Relaxed structures from a DFT study of interstitial H next to interstitial O in Si3N4 (P63/m)

They can include metastable forms, forms that only their symmetry keeps from distorting, and reference structures, such as a clean host or a free molecule. Many lattices were held, and may come from another functional. Learned potentials proposed many of the starting structures, and made any amorphous part.

A supercell with the defect (1 H, 48 N, 1 O and 36 Si atoms, charge +1), relaxed in r2SCAN:
86
Lattice="3.8027 -6.5865 -5.8122 3.8027 6.5865 -5.8122 7.6055 0 5.8122" pbc="T T T"
N 6.235 -1.974 -9.437
N 9.994 -0.204 -9.443
N 6.569 2.195 -9.44
Si 5.396 -1.525 -7.986
Si 10.011 -1.147 -7.993
Si 7.402 2.668 -7.988
Si 7.814 -2.672 -6.541
N 6.233 -1.97 -6.54
N 9.993 -0.206 -6.536
Si 5.187 1.151 -6.537
Si 9.815 1.518 -6.54
N 6.588 2.179 -6.536
N 5.167 -4.626 -5.086
Si 3.589 -3.91 -5.09
N 3.815 -2.197 -5.083
N 8.628 -2.183 -5.092
N 11.413 -2.196 -5.095
Si 5.404 -1.519 -5.09
Si 13.001 -1.522 -5.065
Si 10.024 -1.163 -5.089
N 5.21 0.204 -5.089
N 12.819 0.202 -5.081
N 8.995 1.996 -5.078
Si 7.394 2.662 -5.083
N 4.829 4.407 -5.085
N 7.616 4.384 -5.061
Si 6.22 5.438 -5.078
Si 6.009 -5.065 -3.635
N 7.595 -4.387 -3.633
N 10.36 -4.382 -3.634
Si 7.823 -2.677 -3.638
N 6.244 -1.964 -3.641
N 2.415 -0.208 -3.63
N 9.99 -0.217 -3.634
Si 12.803 1.13 -3.625
Si 5.179 1.152 -3.639
Si 9.803 1.492 -3.632
N 3.803 2.197 -3.64
N 6.589 2.167 -3.634
N 11.399 2.166 -3.628
Si 4.017 3.909 -3.63
N 8.946 -6.368 -2.159
N 5.176 -4.623 -2.179
Si 11.185 -3.907 -2.184
N 3.829 -2.204 -2.168
N 8.627 -2.179 -2.182
N 11.41 -2.195 -2.177
Si 5.415 -1.512 -2.2
Si 2.475 -1.152 -2.174
Si 10.027 -1.16 -2.178
N 5.204 0.207 -2.186
N 12.822 0.2 -2.174
N 8.995 2.001 -2.186
Si 7.388 2.658 -2.18
N 4.825 4.406 -2.18
N 7.601 4.381 -2.196
Si 9.132 5.105 -2.091
Si 8.974 -5.418 -0.711
N 7.595 -4.385 -0.715
N 10.385 -4.416 -0.729
Si 7.83 -2.68 -0.734
N 6.25 -1.949 -0.733
N 2.395 -0.211 -0.725
N 9.991 -0.202 -0.729
Si 5.164 1.171 -0.743
Si 2.2 1.519 -0.728
Si 9.817 1.523 -0.724
N 3.786 2.204 -0.743
N 6.584 2.168 -0.728
N 11.411 2.196 -0.735
Si 11.63 3.903 -0.719
N 10.046 4.631 -0.72
Si 5.347 -1.472 0.639
N 8.68 -2.23 0.711
Si 10.051 -1.151 0.721
N 5.136 0.223 0.707
N 8.978 1.972 0.727
Si 7.387 2.673 0.728
O 7.15 -0.481 2.133
Si 7.958 -2.773 2.163
N 6.373 -1.746 2.187
Si 5.169 1.163 2.178
Si 9.82 1.523 2.176
H 7.688 -0.504 2.952
N 8.649 -2.175 3.633
N 8.958 1.944 3.625

A supercell with the defect (1 H, 48 N, 1 O and 36 Si atoms, charge +1), relaxed in HSE06:
86
Lattice="3.8027 -6.5865 -5.8122 3.8027 6.5865 -5.8122 7.6055 0 5.8122" pbc="T T T"
N 6.235 -1.974 -9.438
N 9.996 -0.204 -9.444
N 6.565 2.197 -9.442
Si 5.397 -1.526 -7.986
Si 10.013 -1.146 -7.994
Si 7.401 2.669 -7.989
Si 7.815 -2.672 -6.54
N 6.233 -1.971 -6.54
N 9.995 -0.206 -6.537
Si 5.186 1.151 -6.536
Si 9.814 1.519 -6.539
N 6.586 2.18 -6.538
N 5.166 -4.624 -5.085
Si 3.588 -3.909 -5.09
N 3.815 -2.196 -5.084
N 8.629 -2.182 -5.091
N 11.413 -2.196 -5.097
Si 5.404 -1.52 -5.091
Si 13.001 -1.524 -5.066
Si 10.026 -1.163 -5.09
N 5.209 0.204 -5.088
N 12.818 0.202 -5.08
N 8.993 1.994 -5.077
Si 7.392 2.663 -5.084
N 4.83 4.408 -5.084
N 7.617 4.384 -5.06
Si 6.222 5.439 -5.079
Si 6.01 -5.063 -3.634
N 7.596 -4.387 -3.632
N 10.36 -4.382 -3.635
Si 7.825 -2.678 -3.638
N 6.244 -1.966 -3.642
N 2.413 -0.206 -3.63
N 9.991 -0.217 -3.635
Si 12.8 1.129 -3.625
Si 5.178 1.152 -3.638
Si 9.801 1.491 -3.631
N 3.804 2.197 -3.639
N 6.587 2.168 -3.635
N 11.397 2.166 -3.626
Si 4.018 3.91 -3.629
N 8.947 -6.369 -2.157
N 5.175 -4.622 -2.178
Si 11.184 -3.906 -2.184
N 3.829 -2.203 -2.169
N 8.628 -2.179 -2.181
N 11.41 -2.195 -2.178
Si 5.415 -1.514 -2.2
Si 10.028 -1.16 -2.178
Si 2.476 -1.149 -2.175
N 5.204 0.206 -2.185
N 12.821 0.2 -2.173
N 8.993 1.999 -2.185
Si 7.386 2.659 -2.18
N 4.826 4.407 -2.179
N 7.601 4.381 -2.198
Si 9.132 5.103 -2.092
Si 8.973 -5.418 -0.71
N 7.595 -4.385 -0.713
N 10.384 -4.415 -0.729
Si 7.831 -2.68 -0.734
N 6.249 -1.952 -0.734
N 2.397 -0.209 -0.726
N 9.993 -0.201 -0.73
Si 5.163 1.171 -0.742
Si 2.201 1.522 -0.727
Si 9.816 1.524 -0.723
N 3.787 2.204 -0.742
N 6.583 2.169 -0.729
N 11.411 2.197 -0.735
Si 11.631 3.904 -0.718
N 10.045 4.629 -0.72
Si 5.348 -1.473 0.639
N 8.679 -2.227 0.712
Si 10.052 -1.149 0.72
N 5.139 0.222 0.708
N 8.978 1.974 0.727
Si 7.386 2.674 0.727
O 7.135 -0.496 2.14
Si 7.96 -2.774 2.164
N 6.379 -1.735 2.188
Si 5.17 1.161 2.18
Si 9.82 1.526 2.177
H 7.701 -0.524 2.935
N 8.648 -2.17 3.633
N 8.959 1.947 3.627

A supercell with the defect (1 H, 48 N, 1 O and 36 Si atoms, charge +1), relaxed in PBEsol:
86
Lattice="3.8027 -6.5865 -5.8122 3.8027 6.5865 -5.8122 7.6055 0 5.8122" pbc="T T T"
N 6.244 -1.985 -9.437
N 9.998 -0.19 -9.442
N 6.545 2.201 -9.44
Si 5.402 -1.54 -7.985
Si 10.022 -1.133 -7.992
Si 7.385 2.67 -7.988
Si 7.83 -2.674 -6.541
N 6.242 -1.981 -6.539
N 9.995 -0.192 -6.534
Si 5.176 1.14 -6.537
Si 9.808 1.533 -6.54
N 6.572 2.178 -6.537
N 5.155 -4.614 -5.084
Si 3.57 -3.906 -5.089
N 3.814 -2.195 -5.082
N 8.643 -2.182 -5.092
N 11.412 -2.196 -5.096
Si 5.41 -1.535 -5.089
Si 13.007 -1.538 -5.066
Si 10.034 -1.151 -5.089
N 5.202 0.191 -5.089
N 12.813 0.188 -5.081
N 8.986 2.011 -5.078
Si 7.376 2.665 -5.082
N 4.845 4.41 -5.085
N 7.614 4.383 -5.056
Si 6.232 5.453 -5.077
Si 6.005 -5.049 -3.635
N 7.598 -4.39 -3.633
N 10.346 -4.383 -3.634
Si 7.841 -2.682 -3.639
N 6.254 -1.977 -3.641
N 2.414 -0.191 -3.63
N 9.992 -0.205 -3.633
Si 5.168 1.139 -3.639
Si 12.789 1.118 -3.626
Si 9.793 1.505 -3.632
N 3.804 2.198 -3.641
N 6.574 2.161 -3.633
N 11.394 2.165 -3.627
Si 4.034 3.909 -3.63
N 5.166 -4.612 -2.179
Si 11.168 -3.905 -2.183
N 3.828 -2.204 -2.166
N 8.642 -2.177 -2.183
N 11.41 -2.195 -2.176
Si 5.42 -1.528 -2.2
Si 2.487 -1.133 -2.173
Si 10.036 -1.147 -2.177
N 5.195 0.192 -2.186
N 12.817 0.187 -2.174
N 8.987 2.018 -2.186
Si 7.37 2.66 -2.179
N 4.841 4.408 -2.18
N 7.598 4.38 -2.197
Si 9.141 5.086 -2.095
Si 8.963 -5.432 -0.711
N 7.595 -4.385 -0.713
N 10.37 -4.42 -0.728
Si 7.846 -2.682 -0.735
N 6.26 -1.962 -0.735
N 2.4 -0.195 -0.724
N 9.995 -0.186 -0.73
Si 5.153 1.156 -0.741
Si 2.193 1.536 -0.727
Si 9.811 1.541 -0.725
N 3.786 2.203 -0.742
N 6.57 2.162 -0.727
N 11.412 2.199 -0.738
Si 11.646 3.905 -0.719
N 10.055 4.619 -0.718
Si 5.356 -1.492 0.642
N 8.694 -2.224 0.708
Si 10.061 -1.135 0.721
N 5.129 0.206 0.708
N 8.969 1.987 0.726
Si 7.371 2.675 0.728
O 7.142 -0.481 2.139
Si 7.974 -2.777 2.16
N 6.389 -1.745 2.185
Si 5.165 1.144 2.18
Si 9.813 1.542 2.177
H 7.753 -0.552 2.927
N 8.654 -2.154 3.63
N 8.949 1.957 3.626
N 5.131 0.202 3.654

A supercell with the defect (1 H, 48 N, 1 O and 36 Si atoms, charge +1), relaxed in RPBE:
86
Lattice="3.8027 -6.5865 -5.8122 3.8027 6.5865 -5.8122 7.6055 0 5.8122" pbc="T T T"
N 6.245 -1.979 -9.438
N 9.992 -0.193 -9.443
N 6.552 2.196 -9.44
Si 5.403 -1.537 -7.986
Si 10.02 -1.135 -7.993
Si 7.387 2.669 -7.988
Si 7.828 -2.673 -6.541
N 6.243 -1.976 -6.54
N 9.991 -0.195 -6.535
Si 5.179 1.14 -6.537
Si 9.807 1.53 -6.54
N 6.576 2.174 -6.536
N 5.154 -4.621 -5.086
Si 3.573 -3.909 -5.09
N 3.817 -2.197 -5.083
N 8.639 -2.179 -5.092
N 11.413 -2.195 -5.097
Si 5.412 -1.531 -5.09
Si 13.008 -1.534 -5.067
Si 10.031 -1.152 -5.089
N 5.208 0.193 -5.089
N 12.818 0.191 -5.081
N 8.986 2.006 -5.078
Si 7.379 2.662 -5.082
N 4.841 4.412 -5.085
N 7.614 4.382 -5.056
Si 6.229 5.451 -5.078
Si 6.002 -5.053 -3.635
N 7.593 -4.387 -3.633
N 10.344 -4.379 -3.634
Si 7.838 -2.679 -3.639
N 6.255 -1.97 -3.641
N 2.422 -0.195 -3.63
N 9.988 -0.207 -3.634
Si 5.17 1.14 -3.639
Si 12.792 1.12 -3.626
Si 9.793 1.502 -3.631
N 3.804 2.198 -3.64
N 6.579 2.157 -3.633
N 11.394 2.165 -3.627
Si 4.032 3.91 -3.63
N 8.934 -6.381 -2.16
N 5.164 -4.618 -2.179
Si 11.17 -3.905 -2.184
N 3.831 -2.205 -2.165
N 8.638 -2.174 -2.183
N 11.41 -2.194 -2.177
Si 5.422 -1.525 -2.199
Si 2.486 -1.138 -2.174
Si 10.034 -1.148 -2.178
N 5.201 0.195 -2.185
N 12.821 0.189 -2.174
N 8.987 2.012 -2.185
Si 7.373 2.657 -2.179
N 4.837 4.41 -2.18
N 7.598 4.379 -2.198
Si 9.139 5.089 -2.095
Si 8.965 -5.43 -0.712
N 7.594 -4.385 -0.714
N 10.375 -4.423 -0.73
Si 7.845 -2.681 -0.735
N 6.262 -1.954 -0.733
N 2.395 -0.198 -0.725
N 9.99 -0.19 -0.729
Si 5.154 1.158 -0.742
Si 2.192 1.532 -0.728
Si 9.81 1.536 -0.724
N 3.785 2.204 -0.744
N 6.574 2.159 -0.726
N 11.411 2.197 -0.736
Si 11.645 3.903 -0.719
N 10.058 4.625 -0.72
Si 5.353 -1.488 0.641
N 8.696 -2.228 0.708
Si 10.062 -1.138 0.721
N 5.126 0.209 0.708
N 8.968 1.981 0.727
Si 7.373 2.675 0.729
O 7.159 -0.473 2.134
Si 7.976 -2.776 2.162
N 6.386 -1.752 2.186
Si 5.161 1.15 2.179
Si 9.815 1.538 2.176
H 7.716 -0.52 2.949
N 8.661 -2.167 3.633
N 8.948 1.951 3.624
